Relaxed structures: amorphous SiO2/HfO2 with an oxide layer of 75% V and 25% Ga

Each slab has the added oxide between SiO2 below and HfO2 above. Learned potentials melted, quenched and relaxed it. DFT then relaxed only its middle, for up to 12 steps.

A slab (Ga2Hf24O114Si24V6), relaxed in r2SCAN:
170
Lattice="10.5 0 0 0 10.5 0 0 0 30" pbc="T T F"
O 4.651 5.591 5.425
O 7.371 4.934 5.453
O 6.246 7.569 5.639
O 1.428 1.684 5.7
O 9.384 2.866 5.694
O 2.756 3.813 5.661
Si 6.162 5.963 5.942
O 9.777 0.232 5.964
O 4.251 1.66 6.127
Si 3.29 5.213 6.243
Si 10.389 1.69 6.268
Si 2.782 2.344 6.349
O 6.855 2.518 6.304
Si 8.045 3.649 6.281
O 2.093 6.323 6.255
O 6.211 10.37 6.265
O 8.3 8.687 6.413
O 0.492 8.458 6.603
Si 6.706 8.83 6.585
Si 5.757 1.38 6.74
Si 9.676 9.382 6.848
Si 1.117 7.121 7.294
O 6.214 5.723 7.547
O 8.59 4.231 7.721
O 3.717 4.89 7.773
O 10.267 6.33 7.78
O 10.495 1.789 7.9
O 2.528 2.356 7.967
O 6.161 8.542 8.082
O 5.701 1.542 8.352
O 9.468 9.701 8.419
Si 9.78 4.975 8.546
O 0.676 4.146 8.585
Si 5.046 5.304 8.579
O 2.06 7.514 8.565
Si 1.121 2.605 8.741
O 5.592 4.05 9.377
O 4.566 6.571 9.404
Si 5.573 8.903 9.528
Si 3.257 7.499 9.631
O 3.957 8.959 9.562
Si 5.855 2.488 9.665
Si 9.679 9.36 9.999
O 9.441 5.301 10.095
O 7.385 2.393 10.211
O 1.096 2.247 10.314
O 9.926 7.805 10.345
O 6.054 10.301 10.273
O 0.359 10.314 10.54
O 6.421 8.007 10.642
O 4.782 2.221 10.871
O 8.469 9.773 10.978
O 2.818 7.052 11.073
Si 9.789 6.437 11.219
Si 0.347 1.231 11.336
Si 6.961 9.398 11.319
O 9.384 1.792 11.809
Si 7.86 2.391 11.762
O 0.645 6.301 12.101
O 4.08 0.198 12.339
Si 5.018 1.556 12.315
O 8.643 6.3 12.349
O 7.765 3.849 12.419
O 6.655 1.536 12.53
Si 2.067 6.981 12.482
O 1.297 0.966 12.637
O 6.618 9.513 12.848
O 1.956 8.587 12.885
V 2.52 10.244 13.077
Si 8.24 5.08 13.373
O 2.908 6.108 13.533
O 4.425 2.381 13.653
O 9.475 4.482 14.246
O 7.129 5.647 14.385
Si 6.678 9.764 14.429
O 2.779 10.44 14.624
O 8.155 10.206 14.881
O 5.536 0.369 14.964
O 6.124 8.393 15.012
V 4.605 1.77 15.293
Ga 2.98 6.083 15.323
O 9.188 7.274 15.348
O 1.382 7.126 15.478
O 0.849 2.909 15.846
Hf 7.195 7.014 15.838
Ga 9.784 3.916 15.89
O 5.651 2.754 16.101
O 4.058 7.383 16.122
O 3.192 1.678 16.408
V 0 7.04 16.371
O 0.355 0.552 16.535
O 3.184 4.779 16.562
Hf 9 10.102 16.689
V 1.496 1.787 16.935
O 10.415 5.387 16.958
O 7.685 8.66 17.23
O 7.5 0.784 17.336
O 8.83 3.314 17.345
O 6.649 5.829 17.262
O 10.34 8.459 17.4
V 3.849 7.926 17.704
Hf 6.92 2.63 17.879
O 2.312 8.528 17.881
O 5.014 9.074 18.123
O 1.517 3.133 18.272
Hf 3.262 4.502 18.485
O 1.652 0.663 18.67
O 4.245 6.439 18.663
O 5.553 1.121 18.762
O 5.371 3.94 18.83
Hf 6.781 9.761 18.781
O 9.228 10.367 18.845
O 1.553 5.646 18.939
Hf 10.287 4.45 18.988
O 8.688 5.615 18.996
Hf 0.704 9.327 19.129
Hf 6.198 5.866 19.153
O 7.6 2.587 19.729
O 7.015 7.834 19.681
O 3.332 3.007 20.077
O 10.347 2.746 20.177
O 2.196 8.029 20.246
O 10.141 8.095 20.212
Hf 1.734 1.746 20.316
Hf 8.898 1.223 20.383
Hf 4.961 1.884 20.435
Hf 8.644 6.91 20.483
V 1.823 6.459 20.596
O 7.132 0.109 20.73
O 3.519 0.578 20.84
O 3.243 5.551 20.828
O 0.26 0.207 20.855
O 0.087 5.504 20.862
O 7.051 5.452 20.918
O 1.77 1.422 22.51
O 5.265 1.42 22.504
O 8.774 1.423 22.502
O 1.771 6.67 22.506
O 5.268 6.671 22.506
O 8.771 6.674 22.503
O 1.769 4.148 22.7
O 5.266 4.149 22.695
O 8.768 4.151 22.696
O 1.771 9.397 22.698
O 5.267 9.399 22.702
O 8.771 9.403 22.698
Hf 0.022 0.019 22.991
Hf 3.518 0.018 22.995
Hf 7.019 0.017 22.989
Hf 0.018 5.268 22.989
Hf 3.517 5.269 22.991
Hf 7.017 5.268 22.989
Hf 1.768 2.684 24.091
Hf 5.266 2.683 24.085
Hf 8.768 2.682 24.084
Hf 1.769 7.933 24.089
Hf 5.268 7.932 24.09
Hf 8.77 7.935 24.086
O 0.019 1.394 24.461
O 3.519 1.395 24.464
O 7.019 1.393 24.455
O 0.016 3.834 24.515
O 3.518 3.836 24.517
O 7.015 3.833 24.511
O 0.019 6.645 24.458
O 3.518 6.643 24.461
O 7.02 6.644 24.458
O 0.019 9.086 24.515
O 3.517 9.085 24.522
O 7.019 9.084 24.515

A slab (Ga2Hf24O114Si24V6), relaxed in r2SCAN:
170
Lattice="10.5 0 0 0 10.5 0 0 0 30" pbc="T T F"
O 0.847 8.879 5.373
O 0.932 1.259 5.589
O 0.265 6.257 5.7
O 2.784 7.264 5.715
Si 1.23 7.497 6.143
Si 0.783 10.255 6.224
O 1.045 3.868 6.294
O 5.348 8.243 6.325
O 8.918 4.305 6.362
O 4.71 5.647 6.453
Si 10.377 4.962 6.607
Si 4.135 7.156 6.572
Si 1.398 2.364 6.718
O 9.794 10.191 6.82
O 8.168 1.87 6.944
O 2.973 2.084 7.019
O 4.761 0.127 7.109
O 6.418 3.913 7.14
O 2.071 10.156 7.242
Si 7.937 3.423 7.317
O 7.31 9.97 7.325
Si 5.804 9.42 7.393
Si 8.584 0.428 7.567
Si 3.33 0.616 7.649
Si 5.347 4.935 7.769
O 1.03 7.616 7.773
O 0.608 2.029 8.099
O 3.703 7.353 8.131
O 10.328 5.417 8.169
O 4.253 4.157 8.678
O 5.888 6.121 8.791
O 8.192 3.64 8.89
Si 0.256 6.779 8.938
O 5.713 8.797 8.897
O 9.165 0.664 9.089
Si 4.938 7.411 9.188
O 3.46 0.611 9.256
Si 10.45 1.704 9.524
O 9.761 7.776 9.766
O 1.347 6.238 10.069
Si 4.125 3.653 10.233
Si 2.312 0.096 10.419
O 10.015 3 10.394
O 1.175 1.238 10.458
Si 8.44 3.37 10.48
O 1.216 9.336 10.477
O 2.568 3.943 10.627
O 4.643 2.223 10.743
O 4.601 7.36 10.735
Si 10.171 8.875 10.945
O 5.088 4.677 11.023
O 7.812 2.019 11.148
Si 1.93 5.297 11.246
O 8.905 9.928 11.197
O 6.149 0.107 11.311
O 8.062 4.691 11.333
O 3.384 0.028 11.625
Si 7.703 0.465 11.665
Si 4.779 0.921 11.749
Si 4.808 6.093 11.716
O 3.225 5.935 12.19
O 10.354 8.188 12.39
O 0.993 5.251 12.541
O 6.138 6.28 12.588
Si 7.529 5.415 12.704
O 7.831 0.441 13.304
O 4.87 1.354 13.28
O 8.623 6.437 13.268
O 7.215 4.224 13.733
Si 9.707 7.541 13.741
O 5.5 8.689 13.739
V 1.966 6.207 13.859
O 2.989 7.64 14.046
O 0.461 6.815 14.509
O 2.683 2.615 14.64
Ga 3.877 1.159 14.783
V 4.385 8.423 14.837
O 9.128 8.595 14.804
O 2.537 5.178 14.937
V 7.762 0.932 14.965
Si 6.56 3.839 15.15
O 6.606 2.177 15.162
O 9.198 1.646 15.336
O 5.048 4.342 15.358
O 3.853 9.964 15.389
V 3.475 3.468 15.906
O 5.065 7.397 16.127
O 7.586 4.271 16.316
O 7.449 10.369 16.336
O 4.341 2.108 16.424
O 9.255 6.482 16.529
O 1.957 0.832 16.696
Hf 9.024 8.658 16.824
O 10.143 3.602 17.005
Ga 9.644 1.756 17.209
O 2.497 3.93 17.239
V 9.038 4.986 17.211
O 10.017 10.401 17.295
O 1.708 8.884 17.649
O 7.326 8.32 17.807
V 1.468 0.04 17.98
Hf 5.506 7.18 17.99
Hf 6.634 10.458 18.341
O 8.129 1.924 18.365
O 5.361 5.111 18.622
O 7.921 5.053 18.58
O 10.334 5.412 18.645
O 9.94 8.153 18.597
O 5.139 9.147 18.585
O 3.599 7.108 18.719
O 5.561 1.66 18.818
O 0.362 1.777 18.752
Hf 1.189 3.767 18.86
Hf 6.602 3.452 19.097
Hf 1.311 7.289 19.058
O 2.758 0.374 19.281
O 2.03 5.477 19.738
O 2.849 3.211 19.859
O 7.837 10.274 19.855
Hf 4.022 1.633 20.207
Hf 9.316 1.685 20.238
Hf 3.964 5.232 20.159
Hf 9.037 5.377 20.34
O 2.031 8.492 20.325
Hf 8.992 8.618 20.336
Hf 3.942 8.729 20.259
O 7.875 6.986 20.435
O 7.928 3.426 20.526
O 10.459 3.474 20.643
O 5.223 3.502 20.684
O 4.957 6.977 20.773
O 10.433 6.955 20.777
O 4.994 10.429 20.832
O 10.219 10.456 20.777
O 3.952 1.72 22.402
O 9.199 1.718 22.398
O 3.947 5.211 22.404
O 9.197 5.211 22.405
O 3.95 8.71 22.405
O 9.199 8.708 22.404
O 1.225 1.714 22.599
O 6.476 1.713 22.594
O 1.222 5.213 22.607
O 6.474 5.212 22.601
O 1.225 8.711 22.602
O 6.475 8.711 22.599
Hf 0.11 3.462 22.891
Hf 5.359 3.462 22.887
Hf 0.11 6.962 22.894
Hf 5.36 6.96 22.888
Hf 0.113 10.463 22.885
Hf 5.363 10.463 22.887
Hf 2.697 1.713 23.986
Hf 7.947 1.713 23.982
Hf 2.696 5.211 23.99
Hf 7.945 5.211 23.989
Hf 2.696 8.711 23.989
Hf 7.945 8.711 23.986
O 1.547 3.461 24.418
O 3.988 3.462 24.36
O 6.797 3.461 24.412
O 9.238 3.461 24.362
O 1.547 6.964 24.422
O 3.987 6.961 24.359
O 6.797 6.963 24.414
O 9.237 6.962 24.364
O 1.55 10.463 24.412
O 3.99 10.464 24.357
O 6.8 10.464 24.412
O 9.239 10.465 24.352
